Relaxed structures from a DFT study of Si substituting for Co at the coincidence interface of B20 CoSi(001) with O-terminated α-quartz SiO2(0001)

They can include metastable forms and reference structures, such as a clean host or a free molecule. Learned potentials proposed many of the starting structures, and made any amorphous part.

A slab (Co81O84Si116, net moment 21.3 μB), relaxed in r2SCAN with the first 53 atoms held:
281
Lattice="8.7644 0 0 -4.3822 17.5288 0 0 0 35.24" pbc="T T F"
Si 1.779 1.91 15.223
Si 1.935 6.838 15.227
Si 5.923 9.866 15.174
Si 1.665 12.05 15.224
Si -2.712 14.77 15.237
Si 5.79 0.029 15.268
Si 5.902 5.007 15.296
O 5.599 11.293 15.894
O 2.257 5.487 15.989
O 2.32 0.68 16.086
O -2.026 13.551 16.119
O 5.605 1.396 16.151
O 0.958 2.953 16.174
O -3.425 15.816 16.23
O 1.158 16.252 16.186
O 5.63 6.295 16.271
O 6.083 8.739 16.335
O 1.351 13.187 16.349
O 1.503 8 16.36
O 1.635 10.843 16.373
O 6.093 3.86 16.478
Si -2.283 12.115 17.011
Si 5.41 2.585 17.376
Si 5.689 7.503 17.513
Co 2.191 9.478 17.699
Si 1.246 11.928 17.727
Si 1.324 3.064 17.773
Si 1.353 16.142 17.834
Si -3.097 16.15 17.826
Co 2.169 0.791 17.932
Co 6.529 5.221 17.875
Co 2.159 5.287 17.875
Si 1.224 7.343 17.906
Co -2.199 9.685 18.043
Co 2.145 14.01 18.05
Co 6.538 0.801 18.093
Co -2.212 14.024 18.121
Si -0.047 0.686 18.599
Si -0.047 5.081 18.567
Si -0.059 9.455 18.641
Si 4.325 13.792 18.649
Co 3.506 2.916 18.703
Si 4.292 5.077 18.677
Si 4.324 9.534 18.676
Co -0.844 11.763 18.687
Si 4.316 0.619 18.761
Co 7.871 2.94 18.836
Co -0.959 7.318 18.767
Co 3.523 7.393 18.766
Si -0.055 13.936 18.759
Co 3.342 11.687 18.855
Co -0.933 16.084 18.909
Co 3.48 16.097 18.883
O 3.844 3.485 6.537
O -0.757 5.767 6.502
O 3.688 8.124 6.61
O -0.452 11.109 6.556
O -0.42 16.076 6.574
O 7.138 1.263 6.73
O 3.517 12.851 6.783
O 6.395 2.262 7.75
O 1.087 4.446 7.754
O 1.148 9.532 7.79
O 1.084 14.441 7.924
O 2.405 15.055 7.935
O 2.388 5.026 8.033
Si -0.183 5.531 7.992
Si 3.531 3.782 8.1
Si 3.53 8.797 8.071
O 2.456 10.095 8.08
Si -0.075 10.657 8.057
Si 3.466 13.758 8.115
Si -0.101 15.622 8.086
Si 7.648 1.361 8.266
O 4.852 14.472 8.535
O 0.298 1.997 8.614
O 4.866 9.465 8.675
O 0.429 6.812 8.755
O -1.314 9.951 8.806
O -1.335 14.915 8.844
O 2.892 2.532 8.914
O 4.759 4.416 8.932
O 7.415 4.907 8.924
O 0.468 11.816 9.038
O 0.447 16.805 9.044
O 3.003 7.639 9.073
O 7.361 0.178 9.312
O 2.984 12.824 9.346
Si 6.142 9.563 9.649
Si -2.713 14.597 9.604
Si 1.507 2.199 9.671
Si 6.115 4.526 9.795
Si 1.614 7.199 9.771
Si 1.657 12.227 10.036
Si 1.662 17.11 10.048
O 6.435 8.152 10.387
O -2.514 13.221 10.433
O 1.64 0.841 10.513
O 6.429 3.107 10.526
O 1.102 8.459 10.646
O 1.168 3.41 10.687
O -3.089 15.754 10.665
O 1.899 5.975 10.785
O 5.81 10.654 10.804
O 2.12 15.774 10.827
O 5.867 5.641 10.948
O 2.115 10.937 10.895
O 5.529 0.69 11.112
O 1.068 13.341 11.061
Si -2.837 12.089 11.518
Si -2.983 17.123 11.494
Si 1.472 4.675 11.626
Si 6.086 7.114 11.56
Si 1.506 9.649 11.633
Si 5.98 2.113 11.723
Si 1.544 14.667 11.844
O 4.734 7.597 12.311
O 4.553 12.43 12.31
O 0.13 10.048 12.373
O 4.409 17.279 12.365
O 4.734 2.747 12.517
O 0.104 4.939 12.452
O -1.692 17.083 12.463
O 2.694 4.414 12.646
O -1.656 12.007 12.641
O 0.272 15.273 12.619
O 7.239 1.893 12.719
O -1.484 7.05 12.668
O 2.62 9.187 12.7
O 2.718 14.288 12.893
Si 8.181 0.794 13.448
Si 3.84 8.402 13.371
Si -0.637 11.011 13.387
Si -0.65 16.326 13.415
Si 3.78 3.595 13.49
Si -0.538 6.008 13.468
Si 3.832 13.282 13.467
O 0.699 1.521 14.086
O 0.285 17.456 14.11
O 0.655 6.791 14.223
O 4.75 9.492 14.163
O 0.442 11.906 14.204
O 4.721 4.652 14.302
O 4.941 14.137 14.267
O -1.427 10.051 14.434
O 3.053 2.634 14.541
O 3.241 7.379 14.455
O 3.068 12.245 14.478
O -1.494 15.452 14.475
O 7.267 0.054 14.585
O 7.304 5.209 14.552
Co 1.254 2.039 20.026
Si 2.148 4.279 20.023
Si 6.481 4.25 20.014
Co 5.62 6.392 20.044
Si 2.133 8.645 20.03
Co 1.222 10.75 19.991
Co 5.623 2.052 20.082
Co 1.259 6.403 20.059
Si 6.479 8.623 20.071
Co 5.618 10.801 20.115
Si -2.293 12.987 20.093
Si 2.104 13.038 20.113
Co -3.166 15.184 20.115
Si -2.284 17.412 20.105
Si 2.138 17.419 20.128
Co 1.239 15.197 20.166
Si -0.919 10.821 20.848
Si 3.48 2.084 20.88
Si 7.881 2.071 20.905
Si -0.89 6.438 20.866
Si 3.49 6.447 20.884
Si 3.479 10.819 20.909
Si 3.49 15.208 20.946
Co 0.023 4.19 20.975
Co 4.379 4.197 20.956
Co 0.007 8.58 20.965
Co 4.383 8.576 20.983
Co -0.005 12.95 20.991
Co 4.351 12.95 21.026
Si -0.917 15.2 20.969
Co 0.005 17.348 21.047
Co 4.386 17.362 21.022
Co 2.182 0.752 22.236
Co 2.183 5.117 22.23
Co 6.571 5.112 22.195
Co -2.22 9.499 22.231
Co 2.174 9.521 22.224
Co 6.571 0.772 22.268
Si 1.316 2.888 22.307
Si 5.676 2.891 22.299
Si 1.306 7.243 22.279
Si 5.691 7.245 22.296
Si 1.289 11.641 22.284
Si 5.674 11.634 22.315
Co -2.222 13.876 22.266
Co 2.182 13.878 22.275
Si -3.076 16.024 22.332
Si 1.3 16.032 22.366
Si 4.295 0.717 23.145
Si -0.066 5.083 23.103
Si 4.32 5.076 23.107
Si -0.085 9.446 23.079
Si 4.314 9.438 23.123
Co -0.956 11.673 23.146
Si -0.094 13.831 23.142
Si 4.316 13.848 23.147
Si -0.066 0.696 23.157
Co 3.449 2.937 23.168
Co 7.799 2.95 23.171
Co -0.943 7.311 23.153
Co 3.445 7.302 23.153
Co 3.4 11.709 23.188
Co -0.953 16.104 23.225
Co 3.432 16.084 23.194
Co 5.64 2.01 24.442
Co 1.253 6.382 24.433
Co 5.642 6.378 24.449
Co 1.253 10.755 24.396
Co 1.251 2.016 24.453
Si 2.135 4.242 24.505
Si 6.527 4.261 24.541
Si 2.148 8.624 24.46
Si 6.509 8.607 24.547
Co 5.602 10.745 24.456
Si -2.276 13.006 24.506
Co 1.23 15.131 24.464
Co -3.126 15.164 24.465
Si 2.095 12.986 24.628
Si -2.285 17.367 24.606
Si 2.121 17.36 24.593
Si -0.86 10.78 25.236
Si 7.896 2.048 25.32
Si 3.482 2.069 25.328
Si 3.532 6.445 25.336
Si -0.864 6.451 25.339
Co -0.014 8.63 25.319
Si 3.468 10.848 25.339
Co -0.113 12.93 25.322
Co 4.374 12.964 25.335
Si 3.55 15.178 25.327
Co -0.028 17.387 25.33
Co 0.007 4.21 25.358
Co 4.394 4.214 25.359
Co 4.389 8.572 25.392
Si -0.828 15.16 25.419
Co 4.323 17.34 25.362
Co 6.562 0.805 26.643
Co 2.193 5.145 26.611
Co 6.577 5.174 26.644
Si 1.331 7.35 26.608
Co 2.2 9.513 26.56
Co 2.206 0.745 26.682
Co -2.15 9.596 26.669
Co -2.25 13.829 26.667
Co 2.239 13.967 26.703
Si 5.516 11.592 26.812
Si 1.312 2.917 26.873
Si 5.686 2.968 26.933
Si 5.678 7.308 26.968
Co 1.166 11.725 26.968
Co 0.883 16.109 27.081
Co -3.496 16.007 27.231
Si -1.028 11.967 27.427
Si 0.025 0.762 27.49
Si 4.394 0.817 27.484
Co 7.88 2.914 27.459
Co 3.494 2.974 27.474
Si 4.338 5.145 27.534
Co 3.416 7.317 27.518
Co -0.815 7.357 27.517
Co 3.42 11.703 27.503
Si 4.381 13.842 27.54
Si 3.046 16.235 27.529
Si -0.073 5.03 27.607
Si 0.039 9.492 27.578
Si 4.308 9.478 27.579
Co 0.03 14.011 27.622
Si -1.31 16.134 27.661
Si 1.465 6.426 28.746
Si 2.016 10.399 28.775

A slab (Co80O84Si117, net moment 16.9 μB), relaxed in r2SCAN with the first 53 atoms held:
281
Lattice="8.7644 0 0 -4.3822 17.5288 0 0 0 35.24" pbc="T T F"
Si 1.779 1.91 15.223
Si 1.935 6.838 15.227
Si 5.923 9.866 15.174
Si 1.665 12.05 15.224
Si -2.712 14.77 15.237
Si 5.79 0.029 15.268
Si 5.902 5.007 15.296
O 5.599 11.293 15.894
O 2.257 5.487 15.989
O 2.32 0.68 16.086
O -2.026 13.551 16.119
O 5.605 1.396 16.151
O 0.958 2.953 16.174
O -3.425 15.816 16.23
O 1.158 16.252 16.186
O 5.63 6.295 16.271
O 6.083 8.739 16.335
O 1.351 13.187 16.349
O 1.503 8 16.36
O 1.635 10.843 16.373
O 6.093 3.86 16.478
Si -2.283 12.115 17.011
Si 5.41 2.585 17.376
Si 5.689 7.503 17.513
Co 2.191 9.478 17.699
Si 1.246 11.928 17.727
Si 1.324 3.064 17.773
Si 1.353 16.142 17.834
Si -3.097 16.15 17.826
Co 2.169 0.791 17.932
Co 6.529 5.221 17.875
Co 2.159 5.287 17.875
Si 1.224 7.343 17.906
Co -2.199 9.685 18.043
Co 2.145 14.01 18.05
Co 6.538 0.801 18.093
Co -2.212 14.024 18.121
Si -0.047 0.686 18.599
Si -0.047 5.081 18.567
Si -0.059 9.455 18.641
Si 4.325 13.792 18.649
Co 3.506 2.916 18.703
Si 4.292 5.077 18.677
Si 4.324 9.534 18.676
Co -0.844 11.763 18.687
Si 4.316 0.619 18.761
Co 7.871 2.94 18.836
Co -0.959 7.318 18.767
Co 3.523 7.393 18.766
Si -0.055 13.936 18.759
Co 3.342 11.687 18.855
Co -0.933 16.084 18.909
Co 3.48 16.097 18.883
O 3.845 3.49 6.537
O -0.763 5.771 6.504
O 3.69 8.129 6.609
O -0.451 11.115 6.557
O -0.417 16.077 6.574
O 7.138 1.268 6.731
O 3.517 12.85 6.784
O 1.089 4.452 7.748
O 6.395 2.264 7.752
O 1.149 9.535 7.787
O 1.084 14.441 7.926
O 2.405 15.055 7.934
O 2.388 5.029 8.037
Si -0.183 5.533 7.992
Si 3.531 3.785 8.1
Si 3.531 8.8 8.07
O 2.456 10.098 8.079
Si -0.074 10.659 8.057
Si 3.467 13.758 8.114
Si -0.099 15.624 8.087
Si 7.649 1.365 8.268
O 4.853 14.473 8.534
O 0.299 2.001 8.615
O 4.866 9.469 8.676
O 0.43 6.815 8.754
O -1.314 9.951 8.804
O -1.334 14.918 8.844
O 2.893 2.533 8.912
O 4.759 4.418 8.934
O 7.416 4.908 8.923
O 0.468 11.816 9.041
O 0.449 16.807 9.044
O 3.003 7.642 9.071
O 7.362 0.181 9.312
O 2.985 12.825 9.345
Si 6.143 9.566 9.649
Si -2.714 14.601 9.604
Si 1.508 2.203 9.671
Si 6.116 4.527 9.795
Si 1.614 7.203 9.77
Si 1.658 12.229 10.037
Si 1.664 17.112 10.049
O 6.434 8.155 10.388
O -2.513 13.227 10.436
O 1.641 0.847 10.516
O 6.431 3.109 10.526
O 1.102 8.464 10.642
O 1.171 3.417 10.684
O -3.09 15.761 10.661
O 1.898 5.982 10.787
O 5.812 10.659 10.802
O 2.122 15.775 10.827
O 5.87 5.643 10.948
O 2.118 10.94 10.898
O 5.529 0.692 11.112
O 1.069 13.344 11.061
Si -2.837 12.092 11.519
Si -2.984 17.127 11.494
Si 1.473 4.68 11.626
Si 6.086 7.116 11.561
Si 1.506 9.652 11.633
Si 5.979 2.116 11.723
Si 1.544 14.669 11.844
O 4.733 7.598 12.311
O 4.552 12.431 12.309
O 0.129 10.05 12.372
O 4.407 17.282 12.363
O 4.731 2.751 12.513
O 0.103 4.941 12.45
O -1.695 17.084 12.465
O 2.693 4.42 12.647
O -1.657 12.009 12.643
O 0.271 15.276 12.617
O 7.236 1.896 12.723
O -1.484 7.053 12.669
O 2.619 9.186 12.7
O 2.718 14.29 12.894
Si 8.18 0.796 13.449
Si 3.839 8.402 13.371
Si -0.638 11.012 13.387
Si -0.651 16.327 13.415
Si 3.779 3.598 13.489
Si -0.538 6.01 13.468
Si 3.832 13.283 13.467
O 0.698 1.521 14.086
O 0.285 17.456 14.109
O 0.655 6.791 14.223
O 4.75 9.492 14.163
O 0.442 11.906 14.205
O 4.721 4.653 14.303
O 4.941 14.137 14.267
O -1.428 10.051 14.433
O 3.051 2.636 14.538
O 3.241 7.379 14.456
O 3.068 12.245 14.477
O -1.494 15.451 14.474
O 7.267 0.054 14.585
O 7.304 5.21 14.551
Co 1.253 2.036 20.031
Si 6.476 4.246 20.013
Si 2.145 4.276 20.023
Co 5.616 6.388 20.036
Si 2.135 8.648 20.03
Co 1.225 10.753 19.984
Co 5.622 2.048 20.089
Co 1.249 6.402 20.057
Si 6.476 8.623 20.064
Co 5.626 10.807 20.112
Si -2.282 12.991 20.094
Si 2.112 13.041 20.112
Co -3.162 15.184 20.123
Si -2.275 17.422 20.11
Si 2.132 17.412 20.13
Co 1.237 15.194 20.169
Si 3.476 2.074 20.892
Si 7.874 2.069 20.905
Si -0.901 6.436 20.861
Si 3.489 6.449 20.88
Si -0.911 10.83 20.851
Si 3.487 10.821 20.914
Si 3.491 15.209 20.944
Co 0.019 4.19 20.974
Co 4.371 4.193 20.951
Co -0.005 8.581 20.955
Co 4.388 8.582 20.967
Co 0.013 12.944 20.998
Co 4.369 12.96 21.015
Si -0.91 15.209 20.969
Co 0.01 17.356 21.048
Co 4.378 17.357 21.039
Co 2.172 5.119 22.219
Co 6.554 5.113 22.188
Co -2.205 9.499 22.216
Co 2.162 9.506 22.202
Co 2.163 0.76 22.262
Co 6.569 0.762 22.278
Si 1.304 2.884 22.313
Si 5.66 2.891 22.298
Si 5.682 7.249 22.278
Si 1.303 7.254 22.265
Si 1.309 11.631 22.295
Si 5.698 11.645 22.319
Co -2.21 13.877 22.267
Co 2.194 13.89 22.278
Si -3.085 16.023 22.347
Si 1.297 16.034 22.374
Si -0.081 5.09 23.089
Si 4.302 5.077 23.098
Co -0.953 7.314 23.119
Co 3.441 7.311 23.137
Si -0.081 9.466 23.081
Si 4.317 9.454 23.097
Si -0.063 13.837 23.134
Si -0.073 0.697 23.175
Si 4.267 0.691 23.185
Co 3.431 2.937 23.183
Co 7.784 2.956 23.16
Co -0.929 11.703 23.168
Co 3.449 11.699 23.164
Si 4.336 13.831 23.162
Co -0.963 16.097 23.199
Co 3.423 16.075 23.208
Co 5.591 2.016 24.425
Co 1.24 6.392 24.406
Co 5.62 6.385 24.427
Si 2.123 8.644 24.414
Co 5.639 10.75 24.443
Co 1.234 10.781 24.409
Co 1.235 2.027 24.471
Si 2.112 4.252 24.514
Si 6.492 4.266 24.528
Si 6.509 8.612 24.502
Si 2.162 12.982 24.545
Co -3.135 15.145 24.493
Co 1.287 15.111 24.483
Si -2.231 12.99 24.573
Si -2.288 17.378 24.629
Si 2.098 17.389 24.607
Si -0.911 15.131 25.224
Si 7.864 2.102 25.302
Co -0.025 4.246 25.337
Si -0.888 6.464 25.305
Si 3.503 6.466 25.314
Co -0.041 8.613 25.274
Si -0.871 10.834 25.328
Si 3.54 10.819 25.321
Si 3.46 2.081 25.356
Co 4.356 4.242 25.357
Co 4.385 8.569 25.351
Co 0.01 12.949 25.388
Co 4.419 12.925 25.393
Si 3.551 15.132 25.394
Co 4.3 17.386 25.368
Co -0.039 17.343 25.475
Co 2.131 9.542 26.489
Co 6.466 0.993 26.648
Co 2.159 5.202 26.614
Co 6.532 5.214 26.62
Si 1.292 7.366 26.565
Co -2.141 9.52 26.623
Co 2.137 0.79 26.725
Co 2.206 13.755 26.742
Co -2.214 13.911 26.775
Co 2.19 16.265 26.788
Si 1.238 2.968 26.902
Si 5.648 7.303 26.933
Si 1.288 11.592 26.856
Si 5.749 11.617 26.924
Si 5.608 3.087 27.015
Co 0.214 15.101 27.132
Si -0.13 0.839 27.44
Co 7.818 2.999 27.443
Co -3.932 16.007 27.353
Si -1.638 16.273 27.381
Si 4.354 0.914 27.51
Co 3.415 3.039 27.482
Si 4.282 5.204 27.542
Co -0.834 7.324 27.51
Si 4.459 9.476 27.479
Co 3.472 11.517 27.506
Si -0.105 5.061 27.583
Co 3.337 7.43 27.557
Si -0.015 9.425 27.561
Si 4.399 13.61 27.634
Si -0.372 12.996 27.753
Si 2.79 15.146 28.611
Si 1.373 6.508 28.74
Si 2.441 9.606 28.782

A slab (Co80O84Si117, net moment 12.7 μB), relaxed in r2SCAN with the first 53 atoms held:
281
Lattice="8.7644 0 0 -4.3822 17.5288 0 0 0 35.24" pbc="T T F"
Si 1.779 1.91 15.223
Si 1.935 6.838 15.227
Si 5.923 9.866 15.174
Si 1.665 12.05 15.224
Si -2.712 14.77 15.237
Si 5.79 0.029 15.268
Si 5.902 5.007 15.296
O 5.599 11.293 15.894
O 2.257 5.487 15.989
O 2.32 0.68 16.086
O -2.026 13.551 16.119
O 5.605 1.396 16.151
O 0.958 2.953 16.174
O -3.425 15.816 16.23
O 1.158 16.252 16.186
O 5.63 6.295 16.271
O 6.083 8.739 16.335
O 1.351 13.187 16.349
O 1.503 8 16.36
O 1.635 10.843 16.373
O 6.093 3.86 16.478
Si -2.283 12.115 17.011
Si 5.41 2.585 17.376
Si 5.689 7.503 17.513
Co 2.191 9.478 17.699
Si 1.246 11.928 17.727
Si 1.324 3.064 17.773
Si 1.353 16.142 17.834
Si -3.097 16.15 17.826
Co 2.169 0.791 17.932
Co 6.529 5.221 17.875
Co 2.159 5.287 17.875
Si 1.224 7.343 17.906
Co -2.199 9.685 18.043
Co 2.145 14.01 18.05
Co 6.538 0.801 18.093
Co -2.212 14.024 18.121
Si -0.047 0.686 18.599
Si -0.047 5.081 18.567
Si -0.059 9.455 18.641
Si 4.325 13.792 18.649
Co 3.506 2.916 18.703
Si 4.292 5.077 18.677
Si 4.324 9.534 18.676
Co -0.844 11.763 18.687
Si 4.316 0.619 18.761
Co 7.871 2.94 18.836
Co -0.959 7.318 18.767
Co 3.523 7.393 18.766
Si -0.055 13.936 18.759
Co 3.342 11.687 18.855
Co -0.933 16.084 18.909
Co 3.48 16.097 18.883
O 3.847 3.488 6.539
O -0.759 5.767 6.503
O 3.687 8.127 6.61
O -0.448 11.112 6.557
O -0.42 16.075 6.576
O 7.139 1.268 6.732
O 3.519 12.852 6.785
O 6.395 2.264 7.753
O 1.089 4.449 7.754
O 1.149 9.534 7.791
O 1.085 14.442 7.927
O 2.406 15.056 7.938
O 2.39 5.029 8.033
Si -0.182 5.533 7.992
Si 3.533 3.785 8.101
Si 3.531 8.8 8.07
O 2.457 10.098 8.079
Si -0.074 10.659 8.059
Si 3.467 13.759 8.116
Si -0.1 15.624 8.088
Si 7.649 1.364 8.269
O 4.854 14.473 8.536
O 0.299 2.002 8.616
O 4.867 9.468 8.674
O 0.431 6.816 8.752
O -1.313 9.952 8.807
O -1.334 14.919 8.848
O 2.893 2.535 8.915
O 4.76 4.419 8.934
O 7.417 4.909 8.925
O 0.468 11.818 9.04
O 0.45 16.808 9.044
O 3.003 7.643 9.074
O 7.363 0.18 9.313
O 2.986 12.824 9.346
Si 6.143 9.566 9.649
Si -2.713 14.6 9.606
Si 1.508 2.201 9.673
Si 6.117 4.528 9.796
Si 1.614 7.201 9.77
Si 1.658 12.228 10.037
Si 1.664 17.113 10.049
O 6.435 8.155 10.388
O -2.512 13.224 10.435
O 1.643 0.841 10.511
O 6.431 3.109 10.527
O 1.102 8.459 10.647
O 1.171 3.409 10.692
O -3.091 15.756 10.668
O 1.898 5.975 10.781
O 5.81 10.657 10.803
O 2.121 15.775 10.827
O 5.87 5.643 10.95
O 2.116 10.936 10.895
O 5.53 0.693 11.113
O 1.07 13.342 11.062
Si -2.838 12.091 11.519
Si -2.985 17.126 11.495
Si 1.472 4.678 11.626
Si 6.085 7.117 11.562
Si 1.505 9.65 11.634
Si 5.978 2.117 11.724
Si 1.544 14.669 11.845
O 4.731 7.599 12.31
O 4.55 12.432 12.308
O 0.101 4.944 12.448
O 0.128 10.051 12.371
O 4.406 17.285 12.361
O 4.729 2.753 12.511
O -1.696 17.085 12.467
O -1.659 12.009 12.644
O 0.27 15.275 12.616
O 7.233 1.897 12.725
O 2.691 4.423 12.65
O -1.487 7.054 12.672
O 2.618 9.188 12.703
O 2.717 14.291 12.895
Si 8.179 0.797 13.449
Si 3.839 8.403 13.371
Si -0.638 11.012 13.388
Si -0.651 16.327 13.415
Si 3.778 3.599 13.489
Si -0.539 6.011 13.469
Si 3.831 13.284 13.467
O 0.698 1.522 14.086
O 0.285 17.455 14.109
O 0.655 6.791 14.223
O 4.75 9.492 14.162
O 0.441 11.906 14.205
O 4.721 4.652 14.302
O 4.941 14.137 14.266
O -1.427 10.051 14.434
O 3.051 2.636 14.538
O 3.241 7.379 14.456
O 3.068 12.245 14.477
O -1.493 15.45 14.475
O 7.267 0.054 14.586
O 7.304 5.21 14.552
Co 1.257 2.039 20.029
Si 2.148 4.277 20.02
Si 6.487 4.25 20.025
Co 5.617 6.391 20.031
Si 2.133 8.646 20.031
Co 1.22 10.747 19.994
Co 5.63 2.051 20.088
Co 1.254 6.41 20.058
Si 6.476 8.622 20.067
Co 5.623 10.801 20.115
Si -2.286 12.988 20.091
Si 2.102 13.035 20.109
Co -3.167 15.18 20.115
Si -2.273 17.426 20.105
Si 2.14 17.42 20.136
Co 1.239 15.199 20.163
Si 3.483 2.074 20.888
Si 7.88 2.074 20.917
Si -0.898 6.428 20.863
Si 3.491 6.446 20.877
Si -0.917 10.829 20.86
Si 3.485 10.822 20.909
Si 3.491 15.219 20.944
Co 0.03 4.199 20.954
Co 4.38 4.182 20.962
Co 0.001 8.583 20.971
Co 4.381 8.58 20.978
Co -0.006 12.946 20.985
Co 4.369 12.95 21.019
Si -0.913 15.208 20.961
Co 0.006 17.36 21.043
Co 4.387 17.372 21.013
Co 2.177 5.117 22.217
Co 6.551 5.115 22.205
Co -2.216 9.498 22.228
Co 2.168 9.528 22.213
Co 2.189 13.876 22.246
Co 2.177 0.77 22.259
Co 6.558 0.757 22.278
Si 1.3 2.887 22.304
Si 5.681 2.877 22.326
Si 5.686 7.244 22.278
Si 1.301 7.251 22.273
Si 1.283 11.644 22.301
Si 5.697 11.642 22.327
Co -2.221 13.885 22.256
Si -3.091 16.043 22.319
Si 1.308 16.04 22.364
Si -0.079 5.08 23.083
Si 4.312 5.076 23.092
Co -0.953 7.317 23.13
Co 3.44 7.307 23.136
Si -0.1 9.472 23.105
Si 4.316 9.45 23.119
Si -0.074 13.836 23.12
Si 4.317 13.851 23.125
Si -0.086 0.704 23.165
Si 4.298 0.685 23.198
Co 3.436 2.934 23.19
Co 7.825 2.941 23.183
Co -0.938 11.681 23.176
Co 3.417 11.706 23.169
Co -0.972 16.112 23.163
Co 3.436 16.115 23.217
Co 1.235 6.385 24.41
Co 5.624 6.381 24.425
Si 2.134 8.623 24.445
Co 1.268 10.744 24.413
Co 1.277 15.126 24.44
Co 1.223 2.008 24.471
Co 5.597 1.997 24.488
Si 6.505 4.248 24.517
Si 2.115 4.252 24.497
Si 6.5 8.621 24.511
Co 5.617 10.765 24.464
Si -2.244 12.994 24.526
Co -3.159 15.174 24.451
Si 2.137 13 24.582
Si -2.274 17.381 24.611
Si 2.081 17.314 24.725
Si -0.936 15.141 25.173
Si 3.47 2.076 25.334
Si 7.828 2.078 25.333
Co -0.008 4.226 25.334
Co 4.375 4.232 25.337
Si -0.883 6.46 25.306
Si 3.508 6.456 25.31
Co -0.027 8.614 25.297
Co 4.363 8.563 25.333
Si 3.477 10.846 25.341
Co -0.02 13.027 25.325
Co 4.393 12.966 25.327
Si 3.512 15.091 25.318
Si -0.807 10.855 25.443
Co 4.326 17.383 25.4
Co -0.072 17.303 25.496
Co 2.163 5.178 26.585
Co 6.549 5.198 26.605
Si 1.288 7.359 26.621
Co -2.263 9.51 26.609
Co 2.207 9.472 26.553
Co 2.173 0.814 26.706
Co -2.326 13.944 26.681
Co 6.552 0.845 26.774
Si 1.274 3.003 26.904
Si 5.662 3.025 26.927
Si 5.638 7.296 26.92
Si 5.624 11.645 26.901
Co 2.136 15.836 26.855
Co 0.878 11.367 26.979
Co 0.067 14.92 27.095
Si 1.755 13.435 27.275
Co -3.919 16.045 27.276
Co 3.459 3.039 27.441
Co 7.841 3.018 27.448
Co 3.373 11.743 27.439
Si -1.64 16.259 27.352
Si 4.371 0.95 27.466
Si 0.029 0.956 27.518
Si 4.312 5.185 27.518
Co -0.864 7.348 27.494
Co 3.392 7.325 27.492
Si 4.31 9.494 27.506
Si 4.261 13.829 27.523
Si -0.093 5.104 27.587
Si -0.165 9.482 27.556
Si -0.658 12.804 27.609
Si 2.98 16.923 28.545
Si 1.556 6.391 28.748
Si 2.033 10.423 28.76
